Relaxed structures from a DFT study of these cases:
- (1-ethyl-1,4-cyclohexadiene)(ethylbenzene)ruthenium adsorbed on a full inhibitor layer of butylphosphonic acid (bound by BuPO3H2 + OH* → PC4H10O3* + H2O; 3.4 per nm²) on amorphous SiO2 with 4.1 OH per nm²
- the reaction Ru(PhEt)(Et-chd) → Ru(PhEt)* + Et-chd (Ru(PhEt)(Et-chd) = (1-ethyl-1,4-cyclohexadiene)(ethylbenzene)ruthenium) at a full inhibitor layer of butylphosphonic acid (bound by BuPO3H2 + OH* → PC4H10O3* + H2O; 3.4 per nm²) on amorphous SiO2 with 4.1 OH per nm²
- the reaction O-H* + Ru(PhEt)(Et-chd) → O-Ru(PhEt)(Et-chd·H)* (Ru(PhEt)(Et-chd) = (1-ethyl-1,4-cyclohexadiene)(ethylbenzene)ruthenium) at a full inhibitor layer of butylphosphonic acid (bound by BuPO3H2 + OH* → PC4H10O3* + H2O; 3.4 per nm²) on amorphous SiO2 with 4.1 OH per nm²
- the reaction [C4H10O3P]* + Ru(PhEt)(Et-chd) → [C4H10O3P]Ru(PhEt)* + Et-chd (Ru(PhEt)(Et-chd) = (1-ethyl-1,4-cyclohexadiene)(ethylbenzene)ruthenium) at a full inhibitor layer of butylphosphonic acid (bound by BuPO3H2 + OH* → PC4H10O3* + H2O; 3.4 per nm²) on amorphous SiO2 with 4.1 OH per nm²
- (1-ethyl-1,4-cyclohexadiene)(ethylbenzene)ruthenium adsorbed on a full inhibitor layer of butylphosphonic acid (bound by BuPO3H2 + OH* → PC4H10O3* + H2O; 3.4 per nm²), less one molecule per cell, on amorphous SiO2 with 4.1 OH per nm²
- the reaction O-H* + Ru(PhEt)(Et-chd) → O-Ru(PhEt)(Et-chd·H)* (Ru(PhEt)(Et-chd) = (1-ethyl-1,4-cyclohexadiene)(ethylbenzene)ruthenium) at a full inhibitor layer of butylphosphonic acid (bound by BuPO3H2 + OH* → PC4H10O3* + H2O; 3.4 per nm²), less one molecule per cell, on amorphous SiO2 with 4.1 OH per nm²
- the reaction [C4H10O3P]* + Ru(PhEt)(Et-chd) → [C4H10O3P]Ru(PhEt)* + Et-chd (Ru(PhEt)(Et-chd) = (1-ethyl-1,4-cyclohexadiene)(ethylbenzene)ruthenium) at a full inhibitor layer of butylphosphonic acid (bound by BuPO3H2 + OH* → PC4H10O3* + H2O; 3.4 per nm²), less one molecule per cell, on amorphous SiO2 with 4.1 OH per nm²
- the reaction Ru(PhEt)(Et-chd) → Ru(PhEt)* + Et-chd (Ru(PhEt)(Et-chd) = (1-ethyl-1,4-cyclohexadiene)(ethylbenzene)ruthenium) at a full inhibitor layer of butylphosphonic acid (bound by BuPO3H2 + OH* → PC4H10O3* + H2O; 3.4 per nm²), less one molecule per cell, on amorphous SiO2 with 4.1 OH per nm²

They can include metastable forms and reference structures, such as a clean host or a free molecule. Learned potentials proposed many of the starting structures, and made any amorphous part.

A slab (C28H67O70P5RuSi29), relaxed in r2SCAN+rVV10 with the first 34 atoms held:
200
Lattice="12.0481 0 0 -0.1842 12.0409 0 0 0 35" pbc="T T F"
H 6.495 8.504 6
H 1.397 2.37 6.221
H 5.891 4.253 6.189
H 11.44 11.547 6.236
O 0.269 11.591 6.618
O 0.771 2.226 6.933
O 8.161 3.645 7.092
H 10.633 4.226 7.212
Si 6.606 3.958 7.436
Si 6.571 8.685 7.449
Si 0.771 0.764 7.654
O 7.192 10.182 7.743
H 2.94 4.14 7.884
Si 9.444 3.98 8.027
O 5.941 2.668 8.147
O 7.549 7.546 8.092
O 5.076 8.57 8.086
O 2.237 0.405 8.21
O 6.488 5.182 8.481
O 9.145 0.083 8.704
O 11.695 0.874 8.784
O 9.067 5.368 8.81
O 3.884 10.753 8.875
O 9.703 2.679 8.951
Si 7.654 6.183 8.968
Si 7.948 10.878 9.001
Si 3.326 0.06 9.346
Si 10.2 1.178 9.301
Si 4.285 9.267 9.312
O 8.806 9.659 9.647
O 2.968 8.441 9.835
O 6.863 11.426 10.101
O 5.329 9.28 10.562
O 2.308 11.819 10.685
Si 3.002 4.293 9.333
O 3.006 5.889 9.495
O 4.47 1.164 9.659
Si 5.362 2.517 9.669
O 4.372 3.745 9.987
O 1.786 3.596 10.149
O 7.294 6.482 10.504
Si 2.834 7.032 10.587
O 6.515 2.635 10.812
O 10.322 1.09 10.9
Si 9.198 9.492 11.213
O 1.392 6.819 11.297
O 10.676 10.047 11.459
O 11.714 3.261 11.551
O 4.123 7.043 11.612
Si 1.279 3.31 11.665
O 9.034 7.976 11.723
Si 7.1 11.485 11.718
O 9.02 3.167 11.776
Si 10.429 2.352 11.925
Si 7.715 7.058 11.942
Si 5.008 8.409 11.926
Si 7.58 2.447 12.026
Si 2 0.303 12.127
O 7.912 0.87 12.066
O 8.173 10.36 12.098
O 1.975 1.936 12.213
O 0.306 11.86 12.318
O 6.443 7.934 12.518
O 1.664 4.587 12.629
Si 1.105 6.114 12.738
Si 11.425 10.632 12.76
O 5.869 11.275 12.759
H 4.729 5.759 12.894
O 8.173 5.861 12.904
O 4.007 9.243 12.884
O 0.294 9.385 13.234
O 11.62 6.125 13.295
O 2.718 11.596 13.252
O 10.722 1.784 13.389
O 5.489 5.376 13.36
O 7.078 2.793 13.529
O 1.852 7.15 13.762
O 10.403 11.226 13.877
Si 3.338 10.268 13.954
Si 1.075 8.49 14.326
Si 8.493 5.515 14.443
Si 5.898 11.34 14.406
Si 10.268 0.679 14.469
H 4.074 7.317 14.63
O 9.22 4.103 14.654
O 8.733 0.996 14.805
Si 11.212 6.493 14.842
O 6.185 0.802 14.923
Si 7.385 1.895 14.874
P 5.517 5.487 14.942
O 2.248 9.465 14.868
O 7.106 10.392 14.937
O 9.592 6.661 14.964
O 4.504 10.739 14.952
O 7.071 5.646 15.245
O -0.095 7.887 15.286
C 4.75 7.035 15.44
H 5.532 7.796 15.501
H 9.489 4.007 15.62
O 4.891 4.315 15.577
O 11.216 0.964 15.752
O 11.79 5.319 15.807
H 8.693 8.008 15.754
H 1.816 1.389 15.969
H 1.724 11.669 16.042
O 7.337 2.769 16.23
O 7.889 8.372 16.167
P 7.781 9.938 16.307
O 9.084 10.614 16.484
C 1.682 0.523 16.626
H 3.193 6.138 16.622
C 3.951 6.919 16.743
H 4.987 3.343 16.779
H 3.416 7.863 16.897
P 11.989 0.465 17.031
H 10.471 10.78 17.049
O 9.894 4.325 17.15
O 11.442 11.012 17.237
P 11.266 4.88 17.268
H 5.698 9.55 17.3
H 3.64 0.671 17.47
O 5.177 2.669 17.495
H 10.961 7.195 17.628
H 1.778 9.897 17.62
C 6.576 10.138 17.587
H 6.302 11.2 17.617
P 6.714 2.406 17.68
C 2.61 0.655 17.841
O 0.301 3.895 17.782
H 5.371 5.698 17.805
H 3.517 10.171 17.818
H -0.017 2.961 17.988
C 4.794 6.612 17.976
O 7.011 1.034 18.116
H 5.525 7.413 18.131
O 11.648 1.403 18.158
H 7.367 4.629 18.223
C 11.417 6.39 18.216
H 2.449 1.634 18.308
H 0.44 6.62 18.274
C 2.55 10.201 18.33
C 7.35 3.678 18.764
H 7.454 8.672 18.926
C 2.287 11.597 18.887
H 8.389 3.42 18.978
C 7.107 9.713 18.959
H 3.264 5.575 19.108
H 2.565 9.464 19.135
C 3.932 6.434 19.218
H 7.973 10.333 19.213
H 1.241 11.483 19.346
H 3.312 7.317 19.398
H 9.715 6.159 19.511
C 10.788 6.359 19.605
H 10.626 8.503 19.718
H 5.144 9.306 19.738
H 2.981 11.803 19.704
H 5.47 4.017 19.752
C 6.5 3.782 20.035
C 6.04 9.863 20.037
Ru 0.521 0.896 20.106
H 4.539 6.271 20.11
H 5.748 10.917 20.092
H 11.212 5.534 20.186
C 11.011 7.681 20.333
H 0.04 7.858 20.431
H 6.467 2.808 20.536
H 7.143 5.788 20.483
H 9.127 4.294 20.976
C 7.017 4.835 21.014
H 10.267 2.208 21.133
H 1.487 5.732 21.124
H 3.257 3.937 21.25
C 11.314 2.044 21.371
H 6.762 8.305 21.358
C 6.52 9.371 21.394
H 2.916 1.396 21.512
C 1.844 1.591 21.577
H 9.276 7.577 21.626
C 0.105 3.21 21.663
C 8.32 4.441 21.697
C 10.357 7.713 21.705
H 7.421 9.903 21.71
C 1.436 2.995 21.764
H 11.708 4.191 21.801
H 6.25 5.009 21.776
C 11.662 0.759 21.94
C 2.482 4.033 22.025
C 1.01 0.52 22.079
C 1.976 5.467 22.065
H 10.919 0.008 22.185
H 8.199 3.506 22.248
H 2.796 6.169 22.227
H 10.538 8.666 22.205
H 5.76 9.512 22.163
H 10.747 6.918 22.345
H 8.649 5.205 22.403
H 1.223 11.621 22.443
H 1.251 5.609 22.869
H 2.996 3.794 22.966

A slab (C32H70O68P4RuSi29), relaxed in r2SCAN+rVV10 with the first 34 atoms held:
204
Lattice="12.0481 0 0 -0.1842 12.0409 0 0 0 32.5" pbc="T T F"
H 6.495 8.504 6
H 1.397 2.37 6.221
H 5.891 4.253 6.189
H 11.44 11.547 6.236
O 0.269 11.591 6.618
O 0.771 2.226 6.933
O 8.161 3.645 7.092
H 10.633 4.226 7.212
Si 6.606 3.958 7.436
Si 6.571 8.685 7.449
Si 0.771 0.764 7.654
O 7.192 10.182 7.744
H 2.94 4.14 7.884
Si 9.444 3.98 8.027
O 5.941 2.668 8.148
O 7.549 7.546 8.092
O 5.076 8.57 8.086
O 2.237 0.405 8.21
O 6.488 5.182 8.481
O 9.145 0.083 8.704
O 11.695 0.874 8.784
O 9.067 5.368 8.81
O 3.884 10.753 8.875
O 9.703 2.679 8.951
Si 7.654 6.183 8.968
Si 7.948 10.878 9.001
Si 3.326 0.06 9.347
Si 10.2 1.178 9.301
Si 4.285 9.267 9.312
O 8.806 9.659 9.647
O 2.968 8.441 9.835
O 6.863 11.426 10.101
O 5.329 9.28 10.562
O 2.308 11.819 10.685
Si 3.007 4.293 9.336
O 3.031 5.89 9.469
O 4.478 1.157 9.658
Si 5.368 2.511 9.674
O 4.371 3.732 9.991
O 1.781 3.627 10.169
O 7.306 6.459 10.512
Si 2.874 7.024 10.575
O 6.523 2.621 10.827
O 10.319 1.085 10.906
Si 9.196 9.471 11.209
O 1.427 6.815 11.28
O 10.682 10.011 11.443
O 11.704 3.238 11.575
O 4.151 7.031 11.591
Si 1.271 3.311 11.679
O 9.025 7.958 11.733
Si 7.084 11.476 11.708
O 9.021 3.144 11.853
Si 7.671 7.083 11.943
Si 4.981 8.408 11.923
Si 10.433 2.323 11.959
Si 2.007 0.303 12.135
O 7.928 0.845 12.069
Si 7.573 2.419 12.057
O 8.168 10.346 12.104
O 1.971 1.935 12.207
O 0.307 11.848 12.321
O 6.444 8.005 12.484
O 1.61 4.588 12.659
Si 1.118 6.134 12.715
Si 11.438 10.606 12.736
O 5.833 11.283 12.712
O 3.937 9.265 12.813
O 7.966 5.919 13.015
O 11.617 6.285 13.209
O 0.321 9.37 13.218
O 2.719 11.611 13.272
O 10.737 1.762 13.441
O 7.047 2.728 13.561
O 1.908 7.132 13.763
O 10.364 11.178 13.827
Si 3.353 10.272 13.942
H 7.799 10.049 14.145
H 3.922 6.905 14.331
Si 1.13 8.49 14.304
Si 5.931 11.236 14.372
Si 10.243 0.619 14.467
Si 8.359 5.893 14.58
O 4.815 7.194 14.588
O 8.71 0.958 14.794
Si 11.177 6.631 14.751
O 7.144 10.27 14.815
O 6.174 0.691 14.947
Si 7.329 1.807 14.89
O 9.598 6.925 14.864
O 2.274 9.464 14.87
O 4.541 10.654 14.937
O 8.841 4.415 14.962
O 5.139 4.789 15.336
O -0.017 7.912 15.3
O 7.069 6.488 15.412
O 11.638 5.347 15.608
P 5.523 6.197 15.596
H 9.365 4.186 15.752
O 11.011 0.635 15.882
O 1.273 1.605 16.162
O 7.297 2.637 16.27
H 1.031 10.836 16.296
H 1.291 2.946 16.55
H 5.109 3.91 16.595
H 3.1 7.322 16.716
P 0.219 0.783 16.831
H 8.089 11.262 16.767
O 1.206 3.952 16.898
P 11.847 4.562 16.964
H 3.847 0.57 17.143
O 10.702 3.599 17.093
C 5.127 6.794 17.227
C 0.567 11.18 17.225
H 5.51 7.816 17.313
H 10.589 10.373 17.272
H 3.262 5.712 17.421
H 11.862 9.186 17.4
H 6.235 9.832 17.434
O 5.235 3.411 17.466
H 7.599 5.134 17.488
C 3.617 6.745 17.493
P 6.704 2.946 17.713
C 11.563 10.183 17.734
C 7.852 11.185 17.822
H 11.19 2.263 17.891
H 1.399 11.288 17.928
H 5.665 6.178 17.951
H 0.491 6.589 17.989
H 3.711 10.235 18.01
O 11.678 1.419 18.133
C 3.812 0.372 18.212
H 8.741 4.016 18.21
C 7.697 4.342 18.238
C 6.757 10.4 18.196
C 11.869 5.772 18.272
H 10.856 6.188 18.324
H 9.634 0.443 18.443
O 6.783 1.843 18.687
C 3.653 11.066 18.713
H 3.408 2.417 18.766
C 8.626 11.861 18.754
C 3.258 7.331 18.856
H 2.169 7.371 18.943
H 3.597 8.369 18.895
C 3.255 1.412 19.162
H 7.629 6.96 19.205
C 11.414 10.156 19.25
Ru 5.408 12.037 19.249
H 9.392 9.369 19.28
H 2.178 1.308 19.397
H 10.657 8.137 19.353
H 1.274 4.825 19.546
C 7.328 4.865 19.626
C 0.231 5.151 19.613
C 6.419 10.231 19.586
H 11.146 11.151 19.617
H 6.241 4.96 19.723
C 10.375 9.136 19.691
H 0.337 9.91 19.693
H 11.691 4.244 19.795
H 9.064 6.123 19.751
C 7.985 6.21 19.922
H 5.841 9.374 19.924
H 3.625 5.49 19.96
C 3.836 6.562 20.035
H 4.919 6.683 20.093
C 3.117 10.856 20.118
C 8.278 11.791 20.109
C 4.187 1.153 20.338
H 2.038 11.045 20.258
H 7.628 4.129 20.376
H 5.14 3.045 20.545
H 3.319 9.841 20.469
C 7.205 10.991 20.516
H 10.028 1.097 20.601
H 0.602 7.034 20.597
C 0.056 6.103 20.792
H 10.285 9.102 20.779
C 4.025 11.846 20.813
H 11.05 6.387 20.875
H 3.423 6.923 20.979
C 9.252 0.53 21.124
C 4.634 2.311 21.181
H 2.707 3.306 21.164
H 7.824 2.141 21.299
C 7.735 6.695 21.343
H 8.169 7.683 21.504
H 6.665 6.764 21.555
H 7.008 10.874 21.577
H 4.406 11.628 21.81
H 9.588 11.874 21.793
H 5.372 1.973 21.916
C 3.46 2.99 21.89
C 8.392 1.48 21.956
H 1.592 5.247 22.061
C 0.528 5.488 22.101
H 8.171 6.008 22.072
H -0.01 4.561 22.314
H 3.785 3.875 22.445
H 7.672 0.932 22.566
H 9.008 2.085 22.625
H 2.975 2.306 22.589
H 0.368 6.168 22.938

A slab (C32H70O68P4RuSi29), relaxed in r2SCAN+rVV10 with the first 34 atoms held:
204
Lattice="12.0481 0 0 -0.1842 12.0409 0 0 0 32.5" pbc="T T F"
H 6.495 8.504 6
H 1.397 2.37 6.221
H 5.891 4.253 6.189
H 11.44 11.547 6.236
O 0.269 11.591 6.618
O 0.771 2.226 6.933
O 8.161 3.645 7.092
H 10.633 4.226 7.212
Si 6.606 3.958 7.436
Si 6.571 8.685 7.449
Si 0.771 0.764 7.654
O 7.192 10.182 7.744
H 2.94 4.14 7.884
Si 9.444 3.98 8.027
O 5.941 2.668 8.148
O 7.549 7.546 8.092
O 5.076 8.57 8.086
O 2.237 0.405 8.21
O 6.488 5.182 8.481
O 9.145 0.083 8.704
O 11.695 0.874 8.784
O 9.067 5.368 8.81
O 3.884 10.753 8.875
O 9.703 2.679 8.951
Si 7.654 6.183 8.968
Si 7.948 10.878 9.001
Si 3.326 0.06 9.347
Si 10.2 1.178 9.301
Si 4.285 9.267 9.312
O 8.806 9.659 9.647
O 2.968 8.441 9.835
O 6.863 11.426 10.101
O 5.329 9.28 10.562
O 2.308 11.819 10.685
Si 3.01 4.3 9.337
O 3.018 5.897 9.497
O 4.473 1.163 9.656
Si 5.37 2.512 9.681
O 4.379 3.743 9.989
O 1.787 3.635 10.168
O 7.3 6.477 10.507
Si 2.835 7.035 10.593
O 10.322 1.088 10.9
O 6.501 2.607 10.862
Si 9.2 9.48 11.204
O 1.393 6.832 11.304
O 10.689 10.024 11.394
O 11.699 3.266 11.539
O 4.122 7.042 11.62
Si 1.262 3.335 11.676
O 9.031 7.973 11.731
Si 7.093 11.478 11.71
O 9.013 3.153 11.795
Si 10.429 2.347 11.926
Si 7.709 7.054 11.948
Si 4.999 8.415 11.929
Si 2.001 0.328 12.121
O 7.948 0.839 12.075
Si 7.587 2.412 12.068
O 8.171 10.346 12.103
O 1.971 1.961 12.204
O 0.294 11.894 12.277
O 6.436 7.934 12.514
O 1.59 4.614 12.66
Si 1.059 6.153 12.747
Si 11.462 10.62 12.674
O 5.842 11.29 12.715
H 4.733 5.814 12.923
O 8.167 5.867 12.922
O 3.983 9.244 12.874
O 0.391 9.408 13.107
O 2.707 11.618 13.249
O 11.562 6.249 13.271
O 10.746 1.775 13.39
O 5.484 5.38 13.361
O 7.158 2.698 13.611
O 1.82 7.165 13.789
O 10.393 11.156 13.782
Si 3.333 10.29 13.943
Si 1.082 8.549 14.288
H 7.845 10.059 14.262
Si 10.366 0.608 14.428
Si 5.944 11.219 14.377
Si 8.514 5.561 14.466
O 9.26 4.154 14.65
Si 11.157 6.663 14.816
O 7.059 10.14 14.812
O 8.849 0.886 14.866
Si 7.469 1.752 14.926
P 5.549 5.356 14.94
O 2.238 9.508 14.87
O 4.515 10.719 14.925
O 6.294 0.657 14.963
O 9.553 6.725 15
H 3.663 6.714 15.11
O 11.884 8.072 15.221
O 7.081 5.656 15.263
H 5.126 7.675 15.375
H 9.723 3.959 15.506
O 5.086 4.055 15.459
C 4.631 6.729 15.621
O 11.392 0.651 15.663
O 11.866 5.56 15.77
O 7.474 2.563 16.322
O 1.412 1.882 16.413
H 9.048 10.072 16.379
H 5.16 3.352 16.777
P 0.321 0.962 16.863
H 1.281 3.175 16.931
O 10.615 3.729 16.906
H 4.107 0.142 17.062
P 11.731 4.724 17.103
C 4.42 6.553 17.133
H 2.317 6.967 17.08
H 5.007 9.954 17.101
H 0.016 10.652 17.092
H 1.687 11.244 17.057
O 1.072 4.129 17.369
H 4.304 5.488 17.354
C 9.242 9.991 17.45
H 9.472 0.212 17.534
C 0.692 11.423 17.474
O 5.348 2.838 17.631
H 3.293 8.356 17.553
H 7.498 8.557 17.627
H 10.217 9.477 17.574
H 11.008 2.392 17.666
H 7.949 4.543 17.668
H 5.313 6.892 17.669
C 3.189 7.273 17.673
P 6.856 2.497 17.805
O 11.48 1.568 17.991
C 4.921 10.528 18.015
C 4.246 11.752 18.002
C 9.144 11.351 18.116
H 10.441 6.373 18.179
C 8.098 9.298 18.157
C 11.373 5.853 18.436
O 7.091 1.216 18.504
C 7.689 3.926 18.533
H 0.118 6.605 18.485
H 8.636 3.568 18.945
Ru 7.182 11.044 18.859
C 0.727 11.385 19.003
C 2.965 6.917 19.137
H 0.747 9.246 19.12
C 4.221 0.398 19.193
H 3.72 1.358 19.183
H 5.924 4.984 19.197
H 2.781 5.844 19.247
C 5.361 9.943 19.231
H 2.347 9.982 19.198
H 5.571 8.879 19.285
H 1.498 0.185 19.384
H 11.756 11.508 19.374
C 1.312 10.09 19.54
C 9.165 11.41 19.539
H 9.459 1.484 19.644
H 10.58 4.219 19.6
C 6.943 4.798 19.551
H 7.448 5.771 19.557
H 2.119 7.456 19.565
C 8.15 9.323 19.579
H 3.845 7.169 19.735
C 11.219 5.092 19.761
H 0.149 4.705 20.064
H 10.296 9.584 20.062
H 7.606 8.578 20.157
C 9.308 10.057 20.218
C 9.625 0.634 20.311
C 5.277 10.727 20.425
C 4.574 11.939 20.375
H 6.141 2.268 20.519
H 9.667 6.359 20.548
H 11.746 7.771 20.501
H 10.686 0.675 20.595
H 4.891 3.445 20.915
C 10.628 5.948 20.879
C 6.896 4.257 20.977
C 1.259 10.064 21.06
C 5.905 3.118 21.161
H 4.649 0.464 21.296
H 7.709 0.763 21.307
H 7.901 3.93 21.268
C 11.547 7.077 21.318
H 9.159 10.143 21.297
H 0.231 10.159 21.417
H 1.675 9.141 21.467
H 1.837 10.897 21.466
C 8.77 0.8 21.564
H 6.636 5.08 21.649
H 6.569 9.534 21.642
H 10.41 5.298 21.731
H 0.459 6.686 21.665
H 4.234 8.539 21.778
C 5.684 10.16 21.761
H 8.976 1.756 22.052
H 11.107 7.658 22.129
H 5.905 2.758 22.192
H 8.963 0.013 22.295
C 4.574 9.348 22.43
H 5.975 10.986 22.418
H 3.71 9.976 22.651
H 4.922 8.905 23.365

A slab (C32H70O68P4RuSi29), relaxed in r2SCAN+rVV10 with the first 34 atoms held:
204
Lattice="12.0481 0 0 -0.1842 12.0409 0 0 0 32.5" pbc="T T F"
H 6.495 8.504 6
H 1.397 2.37 6.221
H 5.891 4.253 6.189
H 11.44 11.547 6.236
O 0.269 11.591 6.618
O 0.771 2.226 6.933
O 8.161 3.645 7.092
H 10.633 4.226 7.212
Si 6.606 3.958 7.436
Si 6.571 8.685 7.449
Si 0.771 0.764 7.654
O 7.192 10.182 7.744
H 2.94 4.14 7.884
Si 9.444 3.98 8.027
O 5.941 2.668 8.148
O 7.549 7.546 8.092
O 5.076 8.57 8.086
O 2.237 0.405 8.21
O 6.488 5.182 8.481
O 9.145 0.083 8.704
O 11.695 0.874 8.784
O 9.067 5.368 8.81
O 3.884 10.753 8.875
O 9.703 2.679 8.951
Si 7.654 6.183 8.968
Si 7.948 10.878 9.001
Si 3.326 0.06 9.347
Si 10.2 1.178 9.301
Si 4.285 9.267 9.312
O 8.806 9.659 9.647
O 2.968 8.441 9.835
O 6.863 11.426 10.101
O 5.329 9.28 10.562
O 2.308 11.819 10.685
Si 3.002 4.301 9.333
O 3.015 5.896 9.47
O 4.474 1.162 9.662
Si 5.36 2.519 9.665
O 4.367 3.74 9.991
O 1.784 3.622 10.165
O 7.321 6.473 10.516
Si 2.859 7.027 10.582
O 6.531 2.652 10.793
O 10.361 1.1 10.903
Si 9.203 9.486 11.209
O 1.421 6.8 11.301
O 10.689 10.041 11.412
O 11.741 3.269 11.614
O 4.145 7.036 11.585
Si 1.308 3.326 11.689
O 9.035 7.979 11.745
Si 7.101 11.489 11.709
O 9.055 3.156 11.789
Si 4.993 8.396 11.928
O 7.956 0.867 12
Si 10.466 2.34 11.955
Si 7.61 2.437 11.985
Si 7.695 7.08 11.959
Si 2.029 0.316 12.131
O 8.183 10.365 12.11
O 2.008 1.947 12.213
O 0.332 11.866 12.327
O 6.443 7.973 12.51
O 1.718 4.589 12.662
Si 11.478 10.598 12.7
Si 1.17 6.126 12.759
O 5.878 11.335 12.758
O 4.01 9.255 12.885
O 8.047 5.914 12.999
O 0.376 9.357 13.117
O 2.773 11.638 13.247
O 11.691 6.151 13.331
O 10.768 1.739 13.422
O 7.072 2.741 13.491
O 1.925 7.172 13.767
O 10.426 11.137 13.831
H 4.594 5.128 13.883
Si 3.373 10.302 13.952
O 5.196 5.831 14.16
Si 1.143 8.524 14.272
Si 10.288 0.586 14.437
H 7.895 10.207 14.383
Si 5.946 11.294 14.418
O 9.304 4.151 14.479
Si 8.585 5.576 14.481
O 8.721 0.847 14.672
Si 7.425 1.814 14.794
Si 11.288 6.577 14.868
O 2.245 9.545 14.853
O 7.102 10.284 14.923
O 6.217 0.763 14.98
O 9.684 6.692 14.978
O 4.542 10.723 14.964
O -0.042 7.997 15.25
H 9.772 3.868 15.327
O 7.31 5.719 15.506
P 5.739 5.607 15.638
O 11.053 0.673 15.843
O -0.083 5.531 15.902
H 5.682 7.932 15.993
O 7.574 2.756 16.103
H 3.235 6.492 16.079
O 5.242 4.346 16.22
H 9.881 10.016 16.431
C 5.284 7.073 16.543
H 3.449 8.185 16.461
O 1.071 3.509 16.639
O 10.539 3.559 16.623
C 3.757 7.181 16.752
H 1.043 2.505 16.949
P 11.811 4.294 16.881
H 8.461 8.044 16.923
H 0.238 10.327 16.904
P 11.646 0.481 17.295
H 5.379 3.037 17.316
O 0.923 1.147 17.387
H 5.825 7.041 17.495
H 10.963 8.062 17.533
C 10.191 10.064 17.481
C 11.549 10.762 17.585
P 7.381 2.475 17.651
O 5.832 2.337 17.855
C 8.837 7.989 17.947
H 7.311 4.796 17.994
H 9.427 10.652 18.003
H 9.627 1.119 18.143
O 8.102 1.257 18.102
H 3.15 4.762 18.122
C 10.204 8.652 18.057
H 3.477 11.407 18.149
H 8.944 4.153 18.168
C 3.288 6.933 18.183
H 8.874 6.933 18.228
H 2.206 7.107 18.206
O 10.628 1.053 18.312
C 7.898 3.989 18.443
C 11.86 4.996 18.526
H 0.755 5.541 18.62
H 11.05 5.73 18.61
H 8.114 8.483 18.6
H 5.578 9.04 18.639
H -0.083 10.667 18.595
C 3.594 5.547 18.738
H 4.67 5.354 18.778
H 3.715 7.701 18.832
H 6.825 11.191 18.946
H 10.517 8.694 19.107
C 3.133 11.54 19.169
H 3.871 1.574 19.252
H 0.431 3.133 19.437
H 2.267 9.549 19.362
H 10.766 3.44 19.547
C 11.744 3.927 19.614
C 5.745 9.418 19.641
C 3.179 0.889 19.746
H 2.166 1.315 19.661
H 3.21 5.445 19.756
C 6.446 10.65 19.806
C 2.458 10.499 19.852
C 7.7 3.965 19.959
H 7.313 6.074 20.136
H 6.675 3.656 20.195
H 8.36 3.212 20.404
H 8.995 5.637 20.352
H 9.252 11.616 20.426
H 7.435 1.068 20.471
C 7.972 5.324 20.591
H 4.817 7.714 20.636
Ru 4.403 10.763 20.731
C 5.306 8.672 20.767
H 0.773 11.511 20.883
C 11.946 4.495 21.013
H 0.92 4.88 21.101
C 1.67 10.893 21.086
C 6.629 11.182 21.097
C 3.643 0.609 21.163
H 3.093 3.293 21.203
H 11.281 5.353 21.162
C 7.623 0.385 21.3
H 5.253 1.998 21.304
C 9.119 0.06 21.351
H 9.717 0.965 21.467
H 1.343 10.006 21.632
C 2.77 11.609 21.843
C 4.384 1.691 21.896
H 0.265 2.566 21.931
C 5.415 9.232 22.048
C 3.493 2.911 22.146
H 10.646 3.123 22.067
C 11.689 3.449 22.089
C 7.772 5.313 22.099
H 7.314 0.883 22.223
C 6.033 10.508 22.199
H 9.163 11.43 22.182
H 6.752 5.014 22.353
H 7.949 6.299 22.532
H 4.048 3.72 22.628
H 8.453 4.607 22.58
H 4.766 1.306 22.848
H 2.647 2.651 22.785
H 5.024 8.709 22.912
H 2.817 11.545 22.927
H 11.898 3.836 23.087
H 6.097 10.958 23.184
